Relaxed structures: RaTe

In RaTe, every Te atom was replaced by S or Se. Each began in the structure of RaTe, and the atoms and the lattice relaxed within its symmetry.

RaTe (Fm-3m), relaxed in r2SCAN (our DFT code):
{"group": "Fm-3m", "cell": {"a": 7.265}, "sites": [["Ra", "4a", 0, 0, 0], ["Te", "4b", 0, 0, 0.5]]}

RaTe (Fm-3m), relaxed in optB88-vdW (VASP):
{"group": "Fm-3m", "cell": {"a": 7.221}, "sites": [["Ra", "4a", 0, 0, 0], ["Te", "4b", 0, 0, 0.5]]}

RaS (Fm-3m), relaxed in r2SCAN (our DFT code):
{"group": "Fm-3m", "cell": {"a": 6.622}, "sites": [["Ra", "4a", 0, 0, 0], ["S", "4b", 0, 0, 0.5]]}

RaS (Fm-3m), relaxed in PBEsol (our DFT code):
{"group": "Fm-3m", "cell": {"a": 6.527}, "sites": [["Ra", "4a", 0, 0, 0], ["S", "4b", 0, 0, 0.5]]}

RaS (Fm-3m), relaxed in optB88-vdW (VASP):
{"group": "Fm-3m", "cell": {"a": 6.588}, "sites": [["Ra", "4a", 0, 0, 0], ["S", "4b", 0, 0, 0.5]]}

RaS (Fm-3m), relaxed in SCAN+rVV10 (VASP):
{"group": "Fm-3m", "cell": {"a": 6.576}, "sites": [["Ra", "4a", 0, 0, 0], ["S", "4b", 0, 0, 0.5]]}

RaS (Fm-3m), relaxed in r2SCAN+rVV10 (our DFT code):
{"group": "Fm-3m", "cell": {"a": 6.585}, "sites": [["Ra", "4a", 0, 0, 0], ["S", "4b", 0, 0, 0.5]]}

RaSe (Fm-3m), relaxed in r2SCAN (our DFT code):
{"group": "Fm-3m", "cell": {"a": 6.847}, "sites": [["Ra", "4a", 0, 0, 0], ["Se", "4b", 0, 0, 0.5]]}

RaSe (Fm-3m), relaxed in PBEsol (our DFT code):
{"group": "Fm-3m", "cell": {"a": 6.747}, "sites": [["Ra", "4a", 0, 0, 0], ["Se", "4b", 0, 0, 0.5]]}

RaSe (Fm-3m), relaxed in optB88-vdW (VASP):
{"group": "Fm-3m", "cell": {"a": 6.818}, "sites": [["Ra", "4a", 0, 0, 0], ["Se", "4b", 0, 0, 0.5]]}

RaSe (Fm-3m), relaxed in SCAN+rVV10 (VASP):
{"group": "Fm-3m", "cell": {"a": 6.799}, "sites": [["Ra", "4a", 0, 0, 0], ["Se", "4b", 0, 0, 0.5]]}

RaSe (Fm-3m), relaxed in r2SCAN+rVV10 (our DFT code):
{"group": "Fm-3m", "cell": {"a": 6.805}, "sites": [["Ra", "4a", 0, 0, 0], ["Se", "4b", 0, 0, 0.5]]}

RaSe (Fm-3m), held on the lattice of RaTe, relaxed in r2SCAN (our DFT code):
{"group": "Fm-3m", "cell": {"a": 7.265}, "sites": [["Ra", "4a", 0, 0, 0], ["Se", "4b", 0, 0, 0.5]]}

RaSe (Fm-3m), held on the lattice of RaTe, relaxed in PBEsol (our DFT code):
{"group": "Fm-3m", "cell": {"a": 7.143}, "sites": [["Ra", "4a", 0, 0, 0], ["Se", "4b", 0, 0, 0.5]]}

RaSe (Fm-3m), held on the lattice of RaTe, relaxed in optB88-vdW (VASP):
{"group": "Fm-3m", "cell": {"a": 7.221}, "sites": [["Ra", "4a", 0, 0, 0], ["Se", "4b", 0, 0, 0.5]]}

RaSe (Fm-3m), held on the lattice of RaTe, relaxed in SCAN+rVV10 (VASP):
{"group": "Fm-3m", "cell": {"a": 7.214}, "sites": [["Ra", "4a", 0, 0, 0], ["Se", "4b", 0, 0, 0.5]]}

RaSe (Fm-3m), held on the lattice of RaTe, relaxed in r2SCAN+rVV10 (our DFT code):
{"group": "Fm-3m", "cell": {"a": 7.214}, "sites": [["Ra", "4a", 0, 0, 0], ["Se", "4b", 0, 0, 0.5]]}
